Relaxed structures: Im-3m Fe(100) on C2/c NdB3O6(10-1)

8 cells of Fe(100) on 1 of NdB3O6(10-1), with [011] along [101]; the film is strained by +0.1% and −2.4% in the plane and +1.3% along its normal. The learned potential PET-MAD placed the film on the substrate, for up to three pairs of terminations. DFT then relaxed up to 6 Å on each side of the interface, with the rest of the substrate held and the rest of the film rigid, and the same atoms of each slab alone.

The interface (B36Fe72Nd12O72), relaxed in r2SCAN+rVV10:
192
Lattice="7.883 0 0 0 8.0825 0 0 0 44.8" pbc="T T F"
O 1.755 1.524 6.736
O 5.7 2.519 6.735
B 0.853 0.516 6.839
O 7.357 0.784 6.764
O 3.417 3.253 6.764
B 4.795 3.525 6.834
O 5.072 4.854 6.987
O 1.135 7.272 6.999
B 6.581 1.766 7.542
B 2.64 2.273 7.542
Nd 2.698 5.584 7.638
Nd 6.638 6.537 7.635
O 0.302 4.735 7.776
O 4.246 7.383 7.782
B 4.462 0.549 8.219
B 0.521 3.487 8.217
O 5.798 0.878 8.519
O 3.505 1.509 8.45
O 7.449 2.526 8.453
O 1.858 3.164 8.52
O 3.698 4.951 9.933
O 7.64 7.17 9.931
O 5.989 5.578 9.958
O 2.047 6.545 9.957
B 5.043 4.598 10.169
B 1.101 7.526 10.165
O 1.333 0.692 10.52
O 5.276 3.35 10.527
Nd 6.847 1.593 10.775
Nd 2.905 2.45 10.773
B 2.915 5.821 10.863
B 6.858 6.303 10.863
O 4.491 0.691 11.132
O 0.549 3.35 11.133
B 0.792 4.586 11.534
B 4.734 7.538 11.533
O 2.142 4.934 11.778
O 7.722 5.565 11.753
O 3.781 6.559 11.753
O 6.083 7.19 11.778
O 7.85 0.892 13.1
O 2.27 1.524 13.124
O 6.211 2.518 13.124
O 3.909 3.149 13.1
B 1.32 0.536 13.318
B 5.261 3.506 13.318
O 5.488 4.76 13.689
O 1.547 7.364 13.689
B 7.081 1.779 14.013
B 3.14 2.262 14.013
Nd 3.14 5.634 14.013
Nd 7.081 6.49 14.013
O 0.791 4.76 14.337
O 4.733 7.364 14.337
B 4.96 0.536 14.708
B 1.018 3.506 14.708
O 6.312 0.892 14.927
O 4.01 1.524 14.902
O 0.068 2.518 14.902
O 2.371 3.149 14.927
O 4.138 4.934 16.248
O 0.196 7.19 16.248
O 6.44 5.565 16.273
O 2.499 6.559 16.273
B 5.491 4.577 16.467
B 1.549 7.547 16.467
O 1.776 0.718 16.838
O 5.717 3.323 16.838
Nd 7.31 1.593 17.162
Nd 3.369 2.449 17.162
B 3.369 5.82 17.162
B 7.31 6.304 17.162
O 4.962 0.718 17.486
O 1.02 3.323 17.486
B 1.247 4.577 17.857
B 5.189 7.547 17.857
O 2.6 4.934 18.075
O 0.297 5.565 18.051
O 4.239 6.559 18.051
O 6.542 7.19 18.075
O 0.43 0.886 19.39
O 2.728 1.527 19.415
O 6.668 2.513 19.415
O 4.372 3.155 19.39
B 1.783 0.537 19.622
B 5.725 3.504 19.622
O 5.955 4.752 20.01
O 2.013 7.372 20.011
B 7.547 1.778 20.294
B 3.605 2.263 20.294
Nd 3.603 5.632 20.332
Nd 7.544 6.49 20.332
O 1.249 4.766 20.65
O 5.19 7.357 20.651
B 5.42 0.534 20.997
B 1.478 3.507 20.996
O 6.777 0.883 21.202
O 4.479 1.528 21.175
O 0.536 2.514 21.177
O 2.834 3.156 21.204
O 4.632 4.936 22.575
O 2.985 6.559 22.648
O 0.688 7.185 22.573
O 6.929 5.565 22.651
B 5.981 4.571 22.81
B 2.036 7.551 22.808
O 2.244 0.742 23.123
O 6.186 3.298 23.126
Nd 7.75 1.561 23.421
Nd 3.809 2.476 23.422
B 3.854 5.788 23.514
B 7.799 6.333 23.517
O 5.344 0.719 23.723
O 1.402 3.316 23.733
B 5.63 7.57 24.146
B 1.693 4.548 24.151
O 3.074 4.823 24.346
O 7.012 7.298 24.343
O 0.812 5.597 24.393
O 4.751 6.52 24.392
Fe 7.313 0.006 26.434
Fe 3.373 4.038 26.435
Fe 3.204 0.05 26.516
Fe 1.274 2.026 26.474
Fe 5.218 2.018 26.478
Fe 7.146 3.995 26.516
Fe 5.2 6.009 26.464
Fe 1.258 6.117 26.465
Fe 1.296 0.004 27.927
Fe 3.267 2.042 27.9
Fe 7.21 2.002 27.9
Fe 5.239 4.04 27.927
Fe 1.306 4.064 27.892
Fe 3.255 6.068 27.915
Fe 7.196 6.059 27.916
Fe 5.247 8.062 27.892
Fe 3.277 0.005 29.363
Fe 1.294 2.036 29.362
Fe 5.235 2.008 29.362
Fe 3.256 4.047 29.363
Fe 7.219 4.04 29.364
Fe 1.289 6.055 29.362
Fe 5.23 6.072 29.363
Fe 7.197 8.08 29.363
Fe 1.296 0.002 30.831
Fe 5.237 0 30.834
Fe 3.266 2.024 30.83
Fe 7.207 2.02 30.83
Fe 1.295 4.044 30.834
Fe 5.238 4.042 30.831
Fe 3.263 6.064 30.834
Fe 7.205 6.063 30.834
Fe 3.266 0.002 32.281
Fe 7.208 0.002 32.281
Fe 1.295 2.022 32.281
Fe 5.237 2.022 32.281
Fe 3.266 4.043 32.281
Fe 7.208 4.043 32.281
Fe 1.295 6.063 32.281
Fe 5.237 6.063 32.281
Fe 1.295 0.002 33.726
Fe 5.237 0.002 33.726
Fe 3.266 2.022 33.726
Fe 7.208 2.022 33.726
Fe 1.295 4.043 33.726
Fe 5.237 4.043 33.726
Fe 3.266 6.063 33.726
Fe 7.208 6.063 33.726
Fe 3.266 0.002 35.172
Fe 7.208 0.002 35.172
Fe 1.295 2.022 35.172
Fe 5.237 2.022 35.172
Fe 3.266 4.043 35.172
Fe 7.208 4.043 35.172
Fe 1.295 6.063 35.172
Fe 5.237 6.063 35.172
Fe 1.295 0.002 36.617
Fe 5.237 0.002 36.617
Fe 3.266 2.022 36.617
Fe 7.208 2.022 36.617
Fe 1.295 4.043 36.617
Fe 5.237 4.043 36.617
Fe 3.266 6.063 36.617
Fe 7.208 6.063 36.617
Fe 3.266 0.002 38.063
Fe 7.208 0.002 38.063
Fe 1.295 2.022 38.063
Fe 5.237 2.022 38.063
Fe 3.266 4.043 38.063
Fe 7.208 4.043 38.063
Fe 1.295 6.063 38.063
Fe 5.237 6.063 38.063

The strained slab of Im-3m Fe(100) alone (Fe72), relaxed in r2SCAN+rVV10:
72
Lattice="7.883 0 0 0 8.0825 0 0 0 25.6" pbc="T T F"
Fe 3.305 0.018 7.021
Fe 7.247 0.018 7.021
Fe 1.335 2.038 7.021
Fe 5.276 2.038 7.021
Fe 3.305 4.059 7.021
Fe 7.247 4.059 7.021
Fe 1.335 6.08 7.021
Fe 5.276 6.08 7.021
Fe 1.334 0.018 8.428
Fe 5.276 0.018 8.428
Fe 3.305 2.038 8.428
Fe 7.247 2.038 8.428
Fe 1.334 4.059 8.428
Fe 5.276 4.059 8.428
Fe 3.305 6.08 8.428
Fe 7.247 6.08 8.428
Fe 3.305 0.018 9.889
Fe 7.247 0.018 9.889
Fe 1.334 2.039 9.889
Fe 5.276 2.039 9.889
Fe 3.305 4.059 9.889
Fe 7.247 4.059 9.889
Fe 1.334 6.08 9.889
Fe 5.276 6.08 9.889
Fe 1.334 0.018 11.355
Fe 5.276 0.018 11.355
Fe 3.305 2.038 11.355
Fe 7.247 2.038 11.355
Fe 1.334 4.059 11.355
Fe 5.276 4.059 11.355
Fe 3.305 6.08 11.355
Fe 7.247 6.08 11.355
Fe 3.305 0.018 12.8
Fe 7.247 0.018 12.8
Fe 1.334 2.038 12.8
Fe 5.276 2.038 12.8
Fe 3.305 4.059 12.8
Fe 7.247 4.059 12.8
Fe 1.334 6.08 12.8
Fe 5.276 6.08 12.8
Fe 1.334 0.018 14.245
Fe 5.276 0.018 14.245
Fe 3.305 2.038 14.245
Fe 7.247 2.038 14.245
Fe 1.334 4.059 14.245
Fe 5.276 4.059 14.245
Fe 3.305 6.08 14.245
Fe 7.247 6.08 14.245
Fe 3.305 0.018 15.691
Fe 7.247 0.018 15.691
Fe 1.334 2.038 15.691
Fe 5.276 2.038 15.691
Fe 3.305 4.059 15.691
Fe 7.247 4.059 15.691
Fe 1.334 6.08 15.691
Fe 5.276 6.08 15.691
Fe 1.334 0.018 17.136
Fe 5.276 0.018 17.136
Fe 3.305 2.038 17.136
Fe 7.247 2.038 17.136
Fe 1.334 4.059 17.136
Fe 5.276 4.059 17.136
Fe 3.305 6.08 17.136
Fe 7.247 6.08 17.136
Fe 3.305 0.018 18.582
Fe 7.247 0.018 18.582
Fe 1.334 2.038 18.582
Fe 5.276 2.038 18.582
Fe 3.305 4.059 18.582
Fe 7.247 4.059 18.582
Fe 1.334 6.08 18.582
Fe 5.276 6.08 18.582
